Relaxed surfaces of V5GeSi2 (I4/mcm)

Miller indices refer to the conventional cell with roughly a = 6.2 Å, c = 10.9 Å. A slab's termination, or an adsorbate's site, needn't be the most stable one. Unless it was free, the lattice is the bulk crystal's, which may come from another functional.

A (213) slab (20 Ge, 40 Si and 100 V atoms), relaxed in PBEsol:
160
Lattice="13.7901 0 0 -2.758 13.7536 0 0 0 25.5756" pbc="T T F"
V -2.69 13.556 7.509
Ge 8.231 3.82 7.826
Ge 6.878 10.723 7.824
Si 9.817 0.626 7.89
Si 6.578 0.657 7.903
Si 5.163 7.531 7.91
Si 8.497 7.472 7.907
Si 1.858 1.181 8.246
Si 12.05 1.087 8.326
V -0.034 2.767 8.325
V 4.352 5.245 8.3
V -1.378 9.706 8.333
V 3.032 12.098 8.29
Si 0.365 7.899 8.366
Si 10.761 7.911 8.362
V 4.228 0.66 8.49
V 0.996 5.511 8.535
V 2.787 7.531 8.469
V 10.485 2.985 8.612
V 5.993 3.053 8.58
V 9.107 9.814 8.594
V 4.625 9.94 8.566
V -0.559 12.495 8.551
Ge 12.337 4.744 8.731
V 6.838 5.849 8.716
V 8.574 12.466 8.667
V 5.467 12.732 8.718
V 9.899 5.549 8.76
Ge 10.91 11.531 8.879
V 2.735 3.386 9.005
V 1.335 10.177 8.979
V 8.252 1.696 9.406
V 6.88 8.571 9.364
V -0.002 0.088 9.946
V 12.381 6.958 9.99
Ge 1.387 12.388 10.128
Ge 2.79 5.542 10.208
Si 3.044 9.131 10.24
Si 4.415 2.256 10.255
V 8.293 4.406 10.337
V 6.91 11.297 10.348
V 5.986 0.364 10.409
V 10.595 0.356 10.368
Si 1.04 2.284 10.354
V 4.625 7.246 10.423
V 9.223 7.239 10.382
Si -0.359 9.152 10.365
V 12.405 2.503 10.451
V 11.015 9.372 10.476
V 5.104 4.642 10.672
V 0.428 4.683 10.688
V 3.722 11.521 10.658
V -0.956 11.572 10.73
V 2.724 0.596 10.817
Si 9.988 2.638 10.839
V 1.347 7.485 10.819
Si 8.588 9.519 10.823
Si 6.63 2.704 10.889
Si 5.256 9.581 10.869
V 11.002 4.931 10.988
V 9.601 11.793 11.053
Ge 6.922 6.389 11.152
Ge 5.534 13.274 11.153
V 2.761 3.276 11.71
V 1.374 10.166 11.68
Ge 12.424 0.316 12.182
Ge 11.04 7.181 12.196
V 8.284 1.75 12.325
V 6.894 8.62 12.322
Si 12.672 3.928 12.449
Si 11.305 10.793 12.478
V 5.045 1.968 12.649
Si 9.294 4.004 12.579
V 2.783 6.036 12.609
V 3.671 8.848 12.636
Si 7.9 10.873 12.575
V 1.396 12.903 12.567
V 0.464 2.013 12.678
V -0.91 8.884 12.692
V 6.898 4.151 12.796
V 5.513 11.021 12.78
V -0.469 6.289 12.884
V 8.74 6.325 12.939
V -1.843 13.16 12.898
V 7.366 13.205 12.927
V 11.015 2.27 13.008
Si 4.511 4.3 13.001
V 9.628 9.136 12.967
Si 3.117 11.169 12.997
Si 1.106 4.38 13.098
Si -0.261 11.245 13.127
V 5.517 6.552 13.253
V 4.127 13.423 13.251
Ge 2.745 1.103 13.393
Ge 1.371 7.992 13.38
V 11.037 5.006 13.896
V 9.651 11.897 13.866
Ge 6.877 1.899 14.423
Ge 5.489 8.784 14.423
V 2.81 3.379 14.523
V 1.409 10.242 14.587
Si 7.155 5.592 14.707
Si 2.423 12.535 14.736
Si 5.781 12.469 14.686
V 12.446 0.823 14.759
V -0.423 3.601 14.845
Si 3.823 5.654 14.753
V 11.064 7.687 14.756
V 8.689 3.652 14.918
V -1.807 10.49 14.887
V 7.307 10.531 14.903
V 1.396 5.801 15.099
V 0.006 12.67 15.124
V 4.574 1.064 15.208
V 9.183 1.056 15.167
V 5.501 3.875 15.228
Si -1.02 6.02 15.211
V 3.188 7.934 15.194
V 7.786 7.927 15.153
V 4.118 10.767 15.239
Si -2.419 12.888 15.221
Si 9.367 6.042 15.336
Si 7.997 12.917 15.32
Ge 11.024 2.784 15.447
Ge 9.621 9.631 15.368
V 1.381 1.331 15.63
V 0.03 8.215 15.585
V 5.531 6.602 16.212
V 4.159 13.476 16.17
V 11.076 4.996 16.596
V 9.676 11.787 16.57
Ge 1.501 3.642 16.697
V 2.512 9.624 16.815
Ge 0.074 10.429 16.845
V 6.944 2.44 16.857
V 3.837 2.707 16.908
V 5.573 9.324 16.86
V 12.97 2.678 17.025
V 7.786 5.232 17.01
V 3.305 5.359 16.981
V 11.415 9.662 17.041
V 6.418 12.119 16.995
V 1.926 12.187 16.964
V 10.941 0.76 17.085
V 9.624 7.642 17.107
Si 3.119 0.332 17.25
V -0.001 5.467 17.242
Si 1.65 7.261 17.213
Si 12.047 7.274 17.21
Si 13.311 0.238 17.33
V 9.379 3.074 17.286
V 8.059 9.928 17.275
V -1.345 12.405 17.25
Si 5.352 0.793 17.686
Si 8.592 0.762 17.672
Si 7.248 7.642 17.666
Si 3.914 7.7 17.669
Ge 4.18 11.353 17.75
Ge 5.533 4.449 17.752
V 1.311 1.617 18.066

A (211) slab (16 Ge, 32 Si and 80 V atoms), relaxed in PBEsol:
128
Lattice="11.1919 0 0 1.4042 13.957 0 0 0 25.2601" pbc="T T F"
Si 2.013 8.063 7.45
Si 10.141 6.319 7.513
V 4.235 8.91 7.481
Si 10.838 13.278 7.516
Si 1.329 1.184 7.553
Ge 5.606 6.895 7.81
Ge 4.834 0.023 7.916
V 10.108 1.618 7.93
V 10.769 8.649 7.992
V 7.284 0.219 8.353
V 3.52 5.484 8.426
V 8.034 7.229 8.357
V 4.363 12.379 8.49
V 6.911 4.823 8.584
V 7.509 11.831 8.592
V 1.806 10.407 8.736
V 1.886 13.073 8.683
V 1.042 3.493 8.79
V 1.142 6.101 8.752
Ge 8.082 2.516 9.062
V 9.664 4.514 9.071
Ge 8.728 9.531 9.086
V 10.366 11.474 9.064
Si 3.349 3.048 9.23
V 6.25 8.973 9.304
V 5.62 1.967 9.412
V 2.804 0.662 9.533
V 3.522 7.7 9.496
Si 4.025 10.083 9.507
Si 0.43 1.321 9.708
Si 1.145 8.316 9.705
V 9.483 0.193 9.905
V 10.186 7.2 9.909
Si 5.119 4.318 10.122
Si 5.865 11.299 10.244
Si 8.141 5.939 10.257
Si 8.835 12.897 10.254
V 5.743 6.649 10.44
V 6.453 13.635 10.477
Ge 11.529 4.861 10.725
Ge 12.26 11.828 10.668
V 2.883 5.093 10.822
V 10.031 2.767 10.907
V 10.731 9.751 10.906
V 3.607 12.1 10.888
V 1.727 2.601 11.244
V 7.307 3.853 11.19
V 8.03 10.825 11.225
V 7.254 1.234 11.272
V 7.94 8.214 11.291
V 2.413 9.568 11.306
V 4.451 2.4 11.578
V 0.534 0.03 11.724
V 1.235 7.022 11.725
V 5.175 9.357 11.652
Ge 3.082 0.279 12.024
Ge 3.767 7.234 11.985
V 9.555 5.442 12.145
V 10.286 12.417 12.11
Si 9.42 0.802 12.276
Si 7.183 6.069 12.344
Si 10.135 7.781 12.263
Si 7.908 13.048 12.378
V 5.09 4.934 12.591
V 5.807 11.919 12.67
Si 2.989 3.805 12.882
Si 3.714 10.784 12.916
Si 11.265 2.094 12.984
Si 11.954 9.072 12.997
V 1.342 11.411 13.115
Ge 6.411 2.617 13.236
V 0.611 4.436 13.15
Ge 7.13 9.619 13.276
V 8.959 2.866 13.537
V 9.662 9.831 13.535
V 5.722 7.496 13.608
V 5.042 0.496 13.682
V 7.766 0.295 14.017
V 2.238 1.662 13.988
V 2.867 6.028 14.035
V 8.484 7.285 13.954
V 2.957 8.639 13.969
V 3.59 13 14.071
V 10.654 0.129 14.353
V 7.29 4.753 14.372
V 11.358 7.102 14.354
V 8.014 11.76 14.438
Ge 10.56 11.992 14.535
Ge 9.829 5.025 14.592
V 4.444 3.218 14.783
V 5.154 10.204 14.82
Si 2.062 3.956 15.006
Si 5.032 5.554 15.016
Si 2.756 10.914 15.003
Si 5.778 12.535 15.138
V 11.201 2.703 15.355
V 11.903 9.653 15.352
Si 9.062 1.575 15.552
Si 9.752 8.537 15.555
V 6.688 2.234 15.727
V 3.873 0.929 15.848
Si 6.872 6.77 15.753
V 7.375 9.153 15.764
V 4.647 7.88 15.956
Si 7.548 13.805 16.03
Ge 1.411 0.38 16.198
V 11.723 5.379 16.196
Ge 2.169 7.322 16.174
V 12.425 12.339 16.189
V 9.091 6.446 16.524
V 9.755 10.752 16.508
V 9.855 13.36 16.47
V 9.011 3.78 16.577
V 3.388 5.022 16.668
V 3.986 12.03 16.676
V 6.534 4.474 16.77
V 7.377 11.369 16.834
V 2.209 2.677 16.907
V 2.863 9.624 16.903
V 10.577 1.278 17.33
Ge 4.659 2.873 17.344
V 11.32 8.204 17.268
Ge 5.291 9.958 17.45
Si 8.164 1.712 17.707
Si 11.251 3.575 17.744
Si 11.948 10.534 17.747
V 6.661 7.943 17.779
Si 8.883 8.79 17.81
